Relaxed crystal structures

Ta3WCN3 (Pmm2), relaxed in r2SCAN:
{"group": "Pmm2", "cell": {"a": 2.937, "b": 2.87, "c": 10.147}, "sites": [["W", "1a", 0, 0, 0], ["C", "1d", 0.5, 0.5, 0.0808], ["Ta", "1c", 0.5, 0, 0.2492], ["N", "1b", 0, 0.5, 0.3344], ["Ta", "1a", 0, 0, 0.501], ["N", "1d", 0.5, 0.5, 0.5855], ["Ta", "1c", 0.5, 0, 0.7516], ["N", "1b", 0, 0.5, 0.8334]]}
